Relaxed structures: C2/m In2Ge2O7(010) on R-3m RbLaSe2(0001)

3 cells of In2Ge2O7(010) on 6 of RbLaSe2(0001), with [101] along [1-100]; the film is strained by +4.7% and +1.1% in the plane and −3.6% along its normal. The learned potential PET-MAD placed the film on the substrate, for up to three pairs of terminations. DFT then relaxed up to 6 Å on each side of the interface, with the rest of the substrate held and the rest of the film rigid, and the same atoms of each slab alone.

The interface (30 Ge, 30 In, 18 La, 105 O, 18 Rb and 36 Se atoms), relaxed in r2SCAN+rVV10:
237
Lattice="-6.6642 -3.8476 0 6.6642 -11.5427 0 0 0 57.6" pbc="T T F"
Rb 2.189 -11.564 6.549
Rb -0.032 -7.716 6.549
Rb -2.254 -3.869 6.549
Se 4.432 -12.83 8.548
Se 2.211 -8.982 8.548
Se -0.01 -5.135 8.548
Se 0 -12.825 8.589
Se -2.221 -8.977 8.589
Se -4.442 -5.13 8.589
La 4.462 -10.25 10.15
La 2.24 -6.402 10.15
La 0.019 -2.554 10.15
La 2.197 -14.12 10.189
La -0.025 -10.273 10.189
La -2.246 -6.425 10.189
Se 2.221 -11.543 11.78
Se 0 -7.695 11.78
Se 4.443 -7.695 11.78
Se -2.221 -3.848 11.78
Se 2.221 -3.848 11.78
Se 0 0 11.78
Rb 0 -12.825 14.109
Rb -2.221 -8.978 14.109
Rb 2.221 -8.978 14.109
Rb -4.443 -5.13 14.109
Rb 0 -5.13 14.109
Rb -2.221 -1.283 14.109
Se 0 -10.26 16.437
Se 4.443 -10.26 16.437
Se -2.221 -6.413 16.437
Se 2.221 -6.413 16.437
Se -4.443 -2.565 16.437
Se 0 -2.565 16.437
La 2.221 -11.543 18.052
La 0 -7.695 18.052
La 4.443 -7.695 18.052
La -2.221 -3.848 18.052
La 2.221 -3.848 18.052
La 0 0 18.052
Se 0 -12.825 19.666
Se -2.221 -8.978 19.666
Se 2.221 -8.978 19.666
Se -4.443 -5.13 19.666
Se 0 -5.13 19.666
Se -2.221 -1.283 19.666
Rb 0 -10.26 21.995
Rb 4.443 -10.26 21.995
Rb -2.221 -6.413 21.995
Rb 2.221 -6.413 21.995
Rb -4.443 -2.565 21.995
Rb 0 -2.565 21.995
Se 2.298 -11.558 24.322
Se 4.407 -7.673 24.291
Se 0.022 -0.056 24.321
Se -4.445 -7.671 24.364
Se 0.087 -7.595 24.395
Se -2.049 -3.78 24.461
La 0.018 -12.846 25.853
La -2.154 -8.965 25.883
La 2.255 -9.014 26.004
La -4.373 -5.018 25.97
La 4.437 -12.769 26.052
La 0.14 -5.088 26.084
Se -2.171 -6.386 27.279
Se -0.003 -10.296 27.355
Se 4.426 -10.274 27.453
Se 2.217 -14.007 27.58
Se 2.301 -6.483 27.965
Se 0.562 -2.461 28.104
Rb -0.631 -7.883 29.537
Rb -1.927 -4.117 29.574
Rb -0.618 -12.632 29.675
In -4.98 -5.654 30.557
O -3.112 -6.873 30.748
In 2.244 -6.636 30.663
O 0.751 -10.418 30.803
O 0.483 -5.342 30.821
O -6.183 -3.921 30.758
In 2.344 -11.812 30.904
O 3.701 -8.178 30.861
O -2.921 -1.772 30.854
O -1.246 -8.735 32.008
O 5.54 -9.808 32.216
Ge 0.385 -9.419 32.239
Ge -2.794 -7.848 32.178
O -1.322 -3.642 32.215
Ge 0.398 -14.571 32.254
Ge 3.933 -9.121 32.311
O 1.368 -7.944 32.269
O 2.814 -5.426 32.315
Ge 0.286 -4.36 32.258
O -3.96 -4.175 32.262
O 1.281 -2.888 32.327
Ge -2.862 -2.783 32.321
O 1.465 -13.128 32.367
O 2.924 -10.569 32.473
O -2.792 -6.868 33.647
O 0.375 -10.415 33.692
O 0.382 -5.303 33.742
O -6.286 -4.012 33.717
O 3.825 -8.131 33.759
O -2.834 -1.773 33.766
In -4.548 -5.452 33.914
In 2.099 -6.716 33.957
In 2.112 -11.864 34.053
In -1.227 -11.189 34.891
In -1.232 -6.083 34.888
In -1.202 -0.965 34.887
O 0.483 -12.618 35.146
O -2.941 -9.769 35.121
O 0.492 -7.521 35.121
O -2.948 -4.669 35.129
O 0.515 -2.373 35.13
O 3.741 -11.086 35.153
Ge 0.539 -13.682 36.548
O 6.086 -11.202 36.548
Ge 3.685 -10.022 36.547
O -0.579 -9.919 36.548
O 2.113 -9.283 36.545
Ge -2.98 -8.74 36.547
O 4.812 -8.661 36.548
Ge 0.539 -8.552 36.548
O -1.852 -7.378 36.548
O -0.579 -4.789 36.548
O 2.113 -4.153 36.545
Ge -2.98 -3.61 36.547
Ge 0.539 -3.422 36.548
O -4.551 -2.871 36.545
O -1.852 -2.248 36.548
O 0.493 -12.652 37.982
O 3.734 -11.057 37.978
O -2.93 -9.774 37.978
O 0.493 -7.522 37.982
O -2.93 -4.644 37.978
O 0.493 -2.392 37.982
In -1.218 -11.213 38.211
In -1.218 -6.082 38.211
In -1.218 -0.952 38.211
In 2.114 -11.854 39.131
In 2.114 -6.724 39.131
In -4.55 -5.441 39.131
O 0.403 -10.415 39.362
O 3.825 -8.16 39.361
O -2.839 -6.878 39.361
O 0.403 -5.285 39.362
O -6.261 -4.003 39.362
O -2.839 -1.748 39.361
Ge 0.352 -14.511 40.793
O 1.48 -13.15 40.794
O 2.754 -10.561 40.794
O 5.445 -9.925 40.79
Ge 0.352 -9.381 40.793
Ge 3.872 -9.193 40.793
O -1.219 -8.642 40.79
O 1.48 -8.02 40.794
Ge -2.793 -7.911 40.793
O 2.754 -5.431 40.794
Ge 0.352 -4.251 40.793
O -3.911 -4.148 40.794
O -1.219 -3.512 40.79
O 1.48 -2.89 40.794
Ge -2.793 -2.781 40.793
O 0.402 -10.416 42.223
O 3.825 -8.163 42.227
O -2.839 -6.881 42.227
O 0.402 -5.285 42.223
O -6.263 -4.003 42.223
O -2.839 -1.751 42.227
In 2.114 -11.854 42.457
In 2.114 -6.724 42.457
In -4.55 -5.441 42.457
In -1.218 -11.212 43.376
In -1.218 -6.082 43.376
In -1.218 -0.952 43.376
O 0.493 -12.649 43.606
O 3.735 -11.057 43.607
O -2.929 -9.774 43.607
O 0.493 -7.519 43.606
O -2.929 -4.644 43.607
O 0.493 -2.389 43.606
Ge 0.539 -13.682 45.039
O 6.086 -11.202 45.039
Ge 3.685 -10.022 45.038
O -0.579 -9.919 45.039
O 2.113 -9.283 45.036
Ge -2.98 -8.74 45.038
O 4.812 -8.661 45.039
Ge 0.539 -8.552 45.039
O -1.852 -7.378 45.039
O -0.579 -4.789 45.039
O 2.113 -4.153 45.036
Ge -2.98 -3.61 45.038
Ge 0.539 -3.422 45.039
O -4.551 -2.871 45.036
O -1.852 -2.248 45.039
O 0.499 -12.609 46.435
O 3.725 -11.1 46.431
O -2.939 -9.817 46.431
O 0.499 -7.478 46.435
O -2.939 -4.687 46.431
O 0.499 -2.348 46.435
In -1.218 -11.212 46.723
In -1.218 -6.082 46.723
In -1.218 -0.952 46.723
In 2.113 -11.852 47.573
In 2.113 -6.722 47.573
In -4.552 -5.44 47.573
O 0.318 -10.449 47.983
O 3.912 -8.125 47.986
O -2.752 -6.843 47.986
O 0.318 -5.319 47.983
O -6.346 -4.036 47.983
O -2.752 -1.713 47.986
O 1.342 -13.137 49.163
O 2.879 -10.562 49.159
O 1.342 -8.007 49.163
O 2.879 -5.431 49.159
O -3.786 -4.149 49.159
O 1.342 -2.877 49.163
Ge 0.315 -14.565 49.441
Ge 0.315 -9.435 49.441
Ge 3.916 -9.141 49.442
Ge -2.748 -7.859 49.442
Ge 0.315 -4.305 49.441
Ge -2.748 -2.729 49.442
O 5.443 -9.938 49.761
O -1.221 -8.656 49.761
O -1.221 -3.526 49.761
In 2.116 -11.85 50.653
In 2.116 -6.72 50.653
In -4.548 -5.437 50.653
O 3.513 -13.324 50.879
O 0.715 -10.383 50.88
O 3.513 -8.194 50.879
O -3.151 -6.911 50.879
O 0.715 -5.253 50.88
O -5.949 -3.971 50.88

The strained slab of C2/m In2Ge2O7(010) alone (30 Ge, 30 In and 105 O atoms), relaxed in r2SCAN+rVV10:
165
Lattice="-6.6642 -3.8476 0 6.6642 -11.5427 0 0 0 33.6" pbc="T T F"
O 3.565 -13.3 6.715
O 0.768 -10.36 6.713
O 3.565 -8.17 6.714
O -3.099 -6.888 6.714
O 0.768 -5.23 6.713
O -5.896 -3.948 6.713
In 2.168 -11.828 6.941
In 2.168 -6.697 6.94
In -4.496 -5.415 6.94
O 5.494 -9.916 7.831
O -1.17 -8.633 7.831
O -1.17 -3.504 7.831
Ge 0.367 -14.543 8.151
Ge 0.367 -9.412 8.152
Ge 3.968 -9.118 8.152
Ge -2.696 -7.836 8.152
Ge 0.367 -4.282 8.152
Ge -2.697 -2.706 8.151
O 1.393 -13.114 8.432
O 2.931 -10.538 8.435
O 1.394 -7.983 8.431
O 2.93 -5.408 8.434
O -3.734 -4.126 8.435
O 1.395 -2.854 8.431
O 0.37 -10.426 9.61
O 3.965 -8.102 9.608
O -2.699 -6.82 9.607
O 0.369 -5.295 9.61
O -6.294 -4.013 9.61
O -2.699 -1.69 9.608
In 2.165 -11.83 10.021
In 2.164 -6.699 10.021
In -4.499 -5.417 10.022
In -1.166 -11.189 10.871
In -1.166 -6.059 10.871
In -1.166 -0.929 10.871
O 0.551 -12.585 11.161
O 3.778 -11.077 11.163
O -2.886 -9.795 11.163
O 0.551 -7.454 11.161
O -2.885 -4.665 11.163
O 0.551 -2.324 11.161
Ge 0.592 -13.66 12.555
O 6.138 -11.179 12.556
Ge 3.737 -10 12.555
O -0.526 -9.897 12.556
O 2.166 -9.261 12.552
Ge -2.927 -8.717 12.555
O 4.865 -8.638 12.556
Ge 0.592 -8.53 12.555
O -1.799 -7.356 12.556
O -0.526 -4.767 12.556
O 2.166 -4.13 12.552
Ge -2.927 -3.587 12.555
Ge 0.592 -3.399 12.555
O -4.499 -2.848 12.552
O -1.799 -2.226 12.556
O 0.545 -12.63 13.989
O 3.786 -11.034 13.985
O -2.878 -9.752 13.985
O 0.545 -7.5 13.989
O -2.878 -4.622 13.985
O 0.545 -2.369 13.989
In -1.165 -11.19 14.219
In -1.165 -6.06 14.219
In -1.165 -0.93 14.219
In 2.166 -11.831 15.138
In 2.167 -6.701 15.138
In -4.498 -5.418 15.138
O 0.456 -10.393 15.369
O 3.877 -8.138 15.368
O -2.787 -6.855 15.368
O 0.456 -5.263 15.369
O -6.209 -3.98 15.369
O -2.787 -1.725 15.368
Ge 0.405 -14.488 16.8
O 1.533 -13.127 16.801
O 2.806 -10.538 16.801
O 5.498 -9.902 16.797
Ge 0.405 -9.358 16.8
Ge 3.924 -9.171 16.801
O -1.166 -8.619 16.797
O 1.533 -7.997 16.801
Ge -2.74 -7.888 16.801
O 2.806 -5.408 16.801
Ge 0.405 -4.228 16.8
O -3.858 -4.125 16.801
O -1.167 -3.489 16.797
O 1.533 -2.867 16.801
Ge -2.74 -2.758 16.801
O 0.454 -10.393 18.231
O 3.877 -8.141 18.235
O -2.787 -6.858 18.235
O 0.454 -5.263 18.231
O -6.21 -3.98 18.231
O -2.787 -1.728 18.235
In 2.167 -11.831 18.464
In 2.167 -6.701 18.464
In -4.497 -5.418 18.464
In -1.166 -11.19 19.383
In -1.166 -6.06 19.383
In -1.166 -0.93 19.383
O 0.545 -12.627 19.614
O 3.788 -11.034 19.615
O -2.876 -9.752 19.615
O 0.545 -7.497 19.614
O -2.876 -4.621 19.615
O 0.545 -2.366 19.614
Ge 0.592 -13.66 21.046
O 6.138 -11.179 21.046
Ge 3.737 -10 21.046
O -0.526 -9.897 21.046
O 2.166 -9.261 21.043
Ge -2.927 -8.717 21.046
O 4.865 -8.638 21.047
Ge 0.592 -8.53 21.046
O -1.799 -7.356 21.047
O -0.526 -4.767 21.046
O 2.166 -4.13 21.043
Ge -2.927 -3.587 21.046
Ge 0.592 -3.399 21.046
O -4.499 -2.848 21.043
O -1.799 -2.226 21.047
O 0.552 -12.586 22.442
O 3.778 -11.077 22.438
O -2.886 -9.795 22.438
O 0.552 -7.456 22.442
O -2.887 -4.665 22.438
O 0.552 -2.326 22.442
In -1.166 -11.189 22.731
In -1.166 -6.059 22.731
In -1.165 -0.929 22.731
In 2.165 -11.83 23.581
In 2.165 -6.7 23.581
In -4.499 -5.417 23.581
O 0.37 -10.426 23.991
O 3.965 -8.102 23.993
O -2.699 -6.82 23.993
O 0.37 -5.296 23.991
O -6.294 -4.014 23.991
O -2.699 -1.69 23.993
O 1.394 -13.114 25.17
O 2.931 -10.539 25.166
O 1.394 -7.984 25.17
O 2.931 -5.409 25.166
O -3.733 -4.126 25.166
O 1.394 -2.854 25.17
Ge 0.368 -14.543 25.449
Ge 0.368 -9.413 25.449
Ge 3.968 -9.119 25.449
Ge -2.696 -7.836 25.449
Ge 0.368 -4.283 25.449
Ge -2.696 -2.706 25.449
O 5.496 -9.916 25.769
O -1.168 -8.633 25.769
O -1.168 -3.503 25.769
In 2.169 -11.827 26.66
In 2.169 -6.697 26.66
In -4.495 -5.415 26.66
O 3.566 -13.301 26.887
O 0.768 -10.361 26.887
O 3.566 -8.171 26.887
O -3.098 -6.889 26.887
O 0.768 -5.231 26.887
O -5.896 -3.948 26.887
